Relaxed structures from a DFT study of the reaction Hf-O-H* + Zr(NMe2)4 → Hf-O-Zr(NMe2)3* + HNMe2 (next cycle's ligand exchange; following O-H* + HfCl4 → O-HfCl3* + HCl and then O-HfCl3* + H2O → O-HfCl2(OH)* + HCl and then O-HfCl2(OH)* + H2O → O-HfCl(OH)2* + HCl and then O-HfCl(OH)2* + H2O → O-Hf(OH)3* + HCl; the grafted Hf is bonded to one O and one OH of the surface) on α-cristobalite SiO2(101) with 4.9 single silanols per nm²

They can include metastable forms and reference structures, such as a clean host or a free molecule. Learned potentials proposed many of the starting structures, and made any amorphous part.

A slab (C6H35HfN3O67Si32Zr), relaxed in r2SCAN+rVV10 with the first 40 atoms held:
145
Lattice="12.8567 0 0 -2.0524 12.6918 0 0 0 32.5" pbc="T T F"
H 7.08 2.814 6
H 3.353 5.987 6
H -0.375 9.16 6
H 8.755 12.333 6
H 1.73 0.184 6.474
H 10.859 3.357 6.474
H 7.132 6.53 6.474
H 3.405 9.703 6.474
O 5.86 1.102 7.332
O 2.133 4.275 7.332
O 11.262 7.448 7.332
O 7.535 10.621 7.332
Si 6.589 2.542 7.355
Si 2.862 5.715 7.355
Si -0.866 8.888 7.355
Si 8.264 12.061 7.355
Si 2.254 0.294 7.843
O 9.266 0.518 7.774
Si 11.383 3.467 7.843
O 5.539 3.691 7.774
Si 7.656 6.64 7.843
O 1.812 6.864 7.774
Si 3.929 9.813 7.843
O 10.942 10.037 7.774
O 0 2.816 7.898
O 9.129 5.989 7.898
O 5.402 9.162 7.898
O 1.675 12.335 7.898
Si 5.232 0.017 8.345
O 2.383 1.84 8.29
Si 1.505 3.19 8.345
O 11.512 5.013 8.29
Si 10.634 6.363 8.345
O 7.785 8.186 8.29
Si 6.907 9.536 8.345
O 4.058 11.358 8.29
O 7.806 2.577 8.414
O 4.078 5.75 8.414
O 0.351 8.923 8.414
O 9.48 12.096 8.414
Si 9.107 1.721 8.85
Si 1.647 8.062 8.848
O 10.408 2.676 8.865
Si 5.376 4.894 8.855
O 6.682 5.845 8.863
O 2.951 9.018 8.866
Si 10.782 11.238 8.853
O -0.774 12.195 8.864
O 5.236 0.671 9.823
O 1.558 3.836 9.817
O 10.641 6.997 9.831
O 6.927 10.154 9.836
O 8.936 1.138 10.35
O 1.413 7.457 10.324
O 5.177 4.332 10.355
O 10.604 10.671 10.355
O 0.114 2.143 11.2
O 1.806 11.652 11.234
Si 4.585 0.404 11.272
Si 0.888 3.566 11.25
O 9.215 5.359 11.298
Si 10.01 6.769 11.298
O 5.524 8.478 11.306
Si 6.304 9.888 11.298
O -0.152 4.756 11.575
O 5.28 11.105 11.637
O 3.557 1.576 11.676
O 9.018 7.987 11.664
Si 1.956 7.627 11.838
Si 9.444 1.365 11.871
Si 5.677 4.519 11.885
Si -1.733 10.873 11.877
O 3.422 6.983 11.983
O 10.911 0.748 12.122
O 7.146 3.877 12.073
O -0.267 10.237 12.091
O 9.542 2.926 12.247
O 2.092 9.19 12.217
O 5.789 6.065 12.328
Si 1.289 10.584 12.348
O -1.607 12.439 12.26
O 5.786 0.44 12.368
Si 12.462 1.12 12.354
O 2.03 3.581 12.391
Si 8.672 4.285 12.386
O 11.198 6.757 12.397
Si 4.922 7.44 12.414
O 7.475 9.953 12.409
Si -0.352 5.869 12.735
Si 5.067 12.295 12.691
O 8.395 0.571 12.826
Si 3.354 2.74 12.797
O 4.649 3.703 12.834
O 0.929 6.853 12.826
Si 8.814 9.125 12.807
O 10.085 10.119 12.855
O -0.174 1.834 13.808
O 5.018 8.157 13.842
O 1.601 11.212 13.795
O 8.777 4.887 13.888
H 0.73 1.805 14.154
H -0.447 4.174 14.188
O -0.648 5.118 14.151
H 9.652 5.132 14.21
O 4.704 11.627 14.17
O 3.004 2.129 14.252
O 8.662 8.495 14.29
H 5.104 10.777 14.423
H 7.842 8.026 14.473
H 4.08 5.425 14.693
H 4.488 7.797 14.688
H 3.697 1.706 14.802
H 2.429 6.034 14.901
H -0.739 7.576 15.071
H -0.143 9.232 15.115
C 3.377 5.864 15.415
Hf 2.739 11.528 15.357
C -0.361 8.361 15.736
O 4.862 0.77 15.778
H 5.903 6.423 15.924
N 3.898 7.114 15.955
O 3.824 10.094 16.04
H 3.214 5.106 16.195
H 5.404 1.368 16.292
H 0.397 5.855 16.399
H -1.189 8.614 16.416
N 0.816 7.932 16.455
C 5.178 6.876 16.618
H 0.502 10.694 16.709
O 1.461 10.696 16.688
Zr 2.678 8.656 16.888
H 5.609 7.818 16.968
C 0.627 6.652 17.115
H 5.081 6.203 17.481
H 1.541 6.352 17.649
H -0.184 6.689 17.859
H 4.905 9.548 18.532
N 3.088 8.547 18.891
C 4.337 9.117 19.361
H 1.342 7.639 19.626
H 4.973 8.361 19.844
C 2.295 8.031 19.984
H 4.162 9.918 20.093
H 2.816 7.221 20.517
H 2.076 8.816 20.722

A slab (C6H35HfN3O67Si32Zr), relaxed in r2SCAN+rVV10 with the first 40 atoms held:
145
Lattice="12.8567 0 0 -2.0524 12.6918 0 0 0 32.5" pbc="T T F"
H 7.08 2.814 6
H 3.353 5.987 6
H -0.375 9.16 6
H 8.755 12.333 6
H 1.73 0.184 6.474
H 10.859 3.357 6.474
H 7.132 6.53 6.474
H 3.405 9.703 6.474
O 5.86 1.102 7.332
O 2.133 4.275 7.332
O 11.262 7.448 7.332
O 7.535 10.621 7.332
Si 6.589 2.542 7.355
Si 2.862 5.715 7.355
Si -0.866 8.888 7.355
Si 8.264 12.061 7.355
Si 2.254 0.294 7.843
O 9.266 0.518 7.774
Si 11.383 3.467 7.843
O 5.539 3.691 7.774
Si 7.656 6.64 7.843
O 1.812 6.864 7.774
Si 3.929 9.813 7.843
O 10.942 10.037 7.774
O 0 2.816 7.898
O 9.129 5.989 7.898
O 5.402 9.162 7.898
O 1.675 12.335 7.898
Si 5.232 0.017 8.345
O 2.383 1.84 8.29
Si 1.505 3.19 8.345
O 11.512 5.013 8.29
Si 10.634 6.363 8.345
O 7.785 8.186 8.29
Si 6.907 9.536 8.345
O 4.058 11.358 8.29
O 7.806 2.577 8.414
O 4.078 5.75 8.414
O 0.351 8.923 8.414
O 9.48 12.096 8.414
Si 5.376 4.893 8.849
Si 1.651 8.062 8.847
Si 9.106 1.719 8.857
O 10.408 2.676 8.863
O 6.681 5.846 8.865
O 2.95 9.021 8.865
Si 10.777 11.236 8.853
O -0.775 12.19 8.865
O 5.253 0.684 9.813
O 1.525 3.818 9.834
O 10.672 7.011 9.817
O 6.919 10.195 9.816
O 5.166 4.326 10.347
O 1.481 7.433 10.329
O 10.566 10.65 10.345
O 8.927 1.168 10.366
O 1.743 11.736 11.216
Si 4.611 0.446 11.27
O 0.132 2.169 11.318
Si 0.904 3.591 11.305
O 9.243 5.361 11.275
Si 10.032 6.775 11.271
O 5.511 8.534 11.253
Si 6.288 9.959 11.279
O -0.111 4.805 11.648
O 9.011 7.974 11.61
O 3.617 1.659 11.652
O 5.278 11.157 11.652
Si 1.997 7.691 11.839
Si 9.424 1.363 11.898
Si 5.703 4.534 11.858
Si 11.092 10.842 11.865
O 7.169 3.887 12.031
O -0.289 10.211 12.031
O 10.895 0.74 12.112
O 3.461 7.069 12.122
O 2.113 9.272 12.117
O 5.859 6.099 12.235
O -1.641 12.403 12.246
O 9.544 2.927 12.302
Si 1.247 10.628 12.288
O 5.785 0.441 12.375
Si 12.44 1.091 12.405
O 2.081 3.633 12.415
Si 8.696 4.294 12.369
O 11.217 6.803 12.37
Si 5.014 7.472 12.372
O 7.488 9.978 12.361
Si 3.402 2.778 12.806
Si -0.318 5.959 12.766
Si 8.781 9.099 12.756
Si 5.056 12.285 12.802
O 8.381 0.592 12.86
O 4.673 3.791 12.862
O 0.97 6.943 12.852
O 10.086 10.048 12.86
O 5.307 8.07 13.845
O 1.516 11.203 13.769
O -0.251 1.69 13.904
O 8.91 4.905 13.865
H 8.715 5.839 14.009
H 0.653 1.828 14.215
O 8.481 8.352 14.176
O 4.735 11.613 14.223
O 3.083 2.144 14.256
O -0.511 5.336 14.253
H 4.587 8.589 14.312
H 11.56 4.792 14.375
H 7.535 8.344 14.384
H 3.681 1.507 14.713
H 2.922 6.337 14.679
H 0.132 9.296 14.807
H -1.015 7.954 14.928
O 3.376 9.224 15.137
Hf 2.974 11.232 15.057
H 4.712 4.963 15.419
C -0.452 8.695 15.507
O 4.66 0.422 15.71
H 2.46 4.187 15.711
N 3.03 6.24 15.689
H 5.099 6.678 15.663
H 1.12 5.351 15.796
C 4.435 5.871 15.964
H -1.183 9.359 15.989
C 2.135 5.146 16.124
H 5.167 1.007 16.274
N 0.41 8.058 16.489
Zr 2.415 8.347 16.626
H -0.853 6.407 16.851
O 2.302 10.543 16.942
H 4.536 5.694 17.035
H 2.169 5.083 17.215
C -0.338 7.212 17.393
H 5 8.99 17.543
H 1.767 11.084 17.525
H -1.097 7.783 17.946
H 0.321 6.74 18.13
N 3.401 7.888 18.363
C 4.749 8.421 18.446
H 5.501 7.625 18.548
H 4.864 9.1 19.303
H 2.039 6.727 19.461
C 3.059 7.11 19.53
H 3.733 6.248 19.658
H 3.126 7.709 20.45

A slab (C6H35HfN3O67Si32Zr), relaxed in r2SCAN+rVV10 with the first 40 atoms held:
145
Lattice="12.8567 0 0 -2.0524 12.6918 0 0 0 32.5" pbc="T T F"
H 7.08 2.814 6
H 3.353 5.987 6
H -0.375 9.16 6
H 8.755 12.333 6
H 1.73 0.184 6.474
H 10.859 3.357 6.474
H 7.132 6.53 6.474
H 3.405 9.703 6.474
O 5.86 1.102 7.332
O 2.133 4.275 7.332
O 11.262 7.448 7.332
O 7.535 10.621 7.332
Si 6.589 2.542 7.355
Si 2.862 5.715 7.355
Si -0.866 8.888 7.355
Si 8.264 12.061 7.355
Si 2.254 0.294 7.843
O 9.266 0.518 7.774
Si 11.383 3.467 7.843
O 5.539 3.691 7.774
Si 7.656 6.64 7.843
O 1.812 6.864 7.774
Si 3.929 9.813 7.843
O 10.942 10.037 7.774
O 0 2.816 7.898
O 9.129 5.989 7.898
O 5.402 9.162 7.898
O 1.675 12.335 7.898
Si 5.232 0.017 8.345
O 2.383 1.84 8.29
Si 1.505 3.19 8.345
O 11.512 5.013 8.29
Si 10.634 6.363 8.345
O 7.785 8.186 8.29
Si 6.907 9.536 8.345
O 4.058 11.358 8.29
O 7.806 2.577 8.414
O 4.078 5.75 8.414
O 0.351 8.923 8.414
O 9.48 12.096 8.414
Si 9.109 1.721 8.849
O 10.407 2.678 8.864
Si 5.375 4.889 8.85
O 6.678 5.847 8.864
Si 1.651 8.062 8.85
O 2.951 9.022 8.864
Si 10.78 11.238 8.851
O -0.774 12.193 8.864
O 5.245 0.679 9.818
O 1.542 3.844 9.816
O 10.639 7.005 9.828
O 6.91 10.172 9.831
O 5.174 4.279 10.331
O 1.47 7.456 10.336
O 10.579 10.667 10.348
O 8.952 1.138 10.351
O 0.106 2.185 11.237
O 1.768 11.708 11.228
Si 4.576 0.444 11.264
Si 0.885 3.605 11.263
O 9.19 5.395 11.299
Si 9.996 6.798 11.292
O 5.475 8.541 11.315
Si 6.288 9.935 11.296
O 3.569 1.64 11.645
O -0.139 4.809 11.596
O 9.005 8.021 11.645
O 5.28 11.157 11.664
Si 9.461 1.396 11.867
Si 5.687 4.498 11.851
Si 1.971 7.682 11.86
Si -1.749 10.879 11.865
O 10.916 0.768 12.15
O 7.151 3.853 12.06
O 3.433 7.05 12.111
O -0.286 10.232 12.055
O 9.572 2.963 12.211
O 5.834 6.069 12.174
O 2.099 9.255 12.187
O -1.608 12.447 12.226
Si 1.256 10.629 12.335
O 5.772 0.479 12.367
Si 12.474 1.132 12.373
O 2.04 3.635 12.392
Si 8.67 4.298 12.374
O 11.18 6.794 12.396
Si 4.984 7.421 12.394
O 7.462 9.986 12.402
Si -0.356 5.93 12.746
Si 5.064 12.366 12.702
O 8.389 0.641 12.831
Si 3.354 2.776 12.792
O 4.647 3.753 12.841
O 0.913 6.934 12.835
Si 8.796 9.147 12.799
O 10.071 10.137 12.858
O -0.136 1.799 13.84
O 1.532 11.252 13.785
O 8.76 4.88 13.883
O 5.316 7.923 13.89
H 0.78 1.777 14.159
O 2.992 2.133 14.226
O -0.651 5.215 14.178
H 9.625 5.157 14.206
O 4.747 11.704 14.204
H -0.377 4.296 14.275
O 8.603 8.503 14.271
H 7.757 8.061 14.418
H 4.706 8.539 14.376
H 5.143 10.83 14.368
H 3.633 1.562 14.713
O 3.843 9.559 15.275
Hf 2.766 11.307 15.324
H 1.794 6.052 15.361
O 4.728 0.591 15.631
H 0.683 9.753 15.891
H 3.415 6.382 15.991
H 5.292 1.211 16.094
C 2.366 6.217 16.283
H -0.155 7.105 16.437
O 1.4 10.171 16.376
H 6.328 9.117 16.775
H 2.346 5.287 16.87
H 5.465 11.13 16.93
N 1.856 7.35 17.042
Zr 3.242 8.855 17.028
H 6.824 7.452 17.075
C 0.451 7.231 17.347
C 6.29 8.31 17.509
N 3.441 11.036 17.545
C 4.811 11.52 17.714
H 4.853 12.619 17.665
N 4.921 7.956 17.83
H 0.099 8.121 17.874
H 0.248 6.361 17.987
H 5.383 5.922 18.182
H 6.856 8.631 18.395
H 4.629 0.037 18.489
H 1.567 11.278 18.475
C 2.591 11.634 18.576
C 4.881 6.772 18.667
H 5.238 11.221 18.679
H 3.848 6.481 18.875
H 5.385 6.94 19.63
H 2.957 11.392 19.583

A slab (C6H35HfN3O67Si32Zr), relaxed in r2SCAN+rVV10 with the first 40 atoms held:
145
Lattice="12.8567 0 0 -2.0524 12.6918 0 0 0 32.5" pbc="T T F"
H 7.08 2.814 6
H 3.353 5.987 6
H -0.375 9.16 6
H 8.755 12.333 6
H 1.73 0.184 6.474
H 10.859 3.357 6.474
H 7.132 6.53 6.474
H 3.405 9.703 6.474
O 5.86 1.102 7.332
O 2.133 4.275 7.332
O 11.262 7.448 7.332
O 7.535 10.621 7.332
Si 6.589 2.542 7.355
Si 2.862 5.715 7.355
Si -0.866 8.888 7.355
Si 8.264 12.061 7.355
Si 2.254 0.294 7.843
O 9.266 0.518 7.774
Si 11.383 3.467 7.843
O 5.539 3.691 7.774
Si 7.656 6.64 7.843
O 1.812 6.864 7.774
Si 3.929 9.813 7.843
O 10.942 10.037 7.774
O 0 2.816 7.898
O 9.129 5.989 7.898
O 5.402 9.162 7.898
O 1.675 12.335 7.898
Si 5.232 0.017 8.345
O 2.383 1.84 8.29
Si 1.505 3.19 8.345
O 11.512 5.013 8.29
Si 10.634 6.363 8.345
O 7.785 8.186 8.29
Si 6.907 9.536 8.345
O 4.058 11.358 8.29
O 7.806 2.577 8.414
O 4.078 5.75 8.414
O 0.351 8.923 8.414
O 9.48 12.096 8.414
Si 9.108 1.721 8.849
Si 1.649 8.064 8.846
O 10.407 2.677 8.864
Si 5.376 4.891 8.852
O 6.679 5.847 8.864
O 2.953 9.019 8.865
Si 10.781 11.238 8.852
O -0.775 12.194 8.863
O 5.241 0.669 9.823
O 1.544 3.842 9.817
O 10.638 7.002 9.829
O 6.926 10.16 9.834
O 5.176 4.3 10.341
O 1.442 7.466 10.331
O 10.592 10.665 10.349
O 8.944 1.138 10.35
O 0.101 2.172 11.224
O 1.778 11.673 11.229
Si 4.576 0.416 11.27
Si 0.884 3.589 11.261
O 9.199 5.372 11.291
Si 9.997 6.781 11.293
O 5.488 8.511 11.297
Si 6.291 9.912 11.293
O -0.142 4.79 11.596
O 5.278 11.135 11.632
O 3.568 1.61 11.656
O 9 7.999 11.651
Si 9.452 1.376 11.87
Si 5.68 4.501 11.867
Si 1.95 7.663 11.851
Si -1.745 10.878 11.87
O 10.913 0.756 12.139
O 7.147 3.862 12.072
O 3.418 7.033 12.069
O -0.283 10.235 12.077
O 9.553 2.94 12.233
O 5.818 6.067 12.231
O 2.079 9.224 12.241
O -1.607 12.446 12.231
O 5.77 0.441 12.375
Si 12.468 1.126 12.367
O 2.038 3.609 12.39
Si 8.671 4.289 12.379
O 11.181 6.777 12.395
Si 4.959 7.423 12.388
O 7.452 9.957 12.415
Si 1.26 10.624 12.364
Si 5.06 12.322 12.694
O 8.391 0.595 12.826
Si 3.352 2.754 12.797
O 4.643 3.734 12.841
Si -0.363 5.905 12.75
O 0.913 6.902 12.836
Si 8.8 9.133 12.8
O 10.06 10.139 12.847
O -0.151 1.806 13.83
O 1.56 11.259 13.8
O 8.776 4.894 13.88
O 5.206 7.988 13.88
H 0.755 1.757 14.172
O 2.995 2.121 14.237
H 9.654 5.117 14.209
O -0.668 5.185 14.176
O 4.746 11.644 14.183
H -0.376 4.272 14.279
H 4.486 8.498 14.343
O 8.646 8.496 14.279
H 7.884 7.924 14.417
H 5.406 11.007 14.492
H 2.588 8.873 14.559
H 3.65 1.578 14.735
O 3.277 9.302 15.08
H 2.661 6.216 15.177
Hf 2.746 11.372 15.385
O 4.807 0.66 15.651
H 5.655 9.418 15.9
H 5.386 1.331 16.011
H 1.122 6.63 15.957
C 2.139 6.282 16.146
H 6.357 11.023 16.247
H 4.752 6.657 16.33
H 2.068 5.259 16.542
C 5.705 10.225 16.635
O 1.636 10.614 16.8
N 4.374 10.727 16.969
N 2.818 7.167 17.062
C 4.205 6.816 17.272
Zr 2.804 9.175 17.463
H 6.224 9.829 17.518
H 5.155 12.599 17.591
H 4.737 7.626 17.816
H 4.332 5.926 17.904
C 4.514 11.791 17.97
H 3.54 12.219 18.215
H 4.963 11.42 18.9
N 2.74 9.275 19.517
H 1.984 11.237 19.543
H 3.306 7.288 19.9
C 2.326 10.467 20.235
C 3.044 8.198 20.44
H 3.141 10.885 20.844
H 1.495 10.242 20.917
H 2.181 7.969 21.081
H 3.881 8.458 21.105
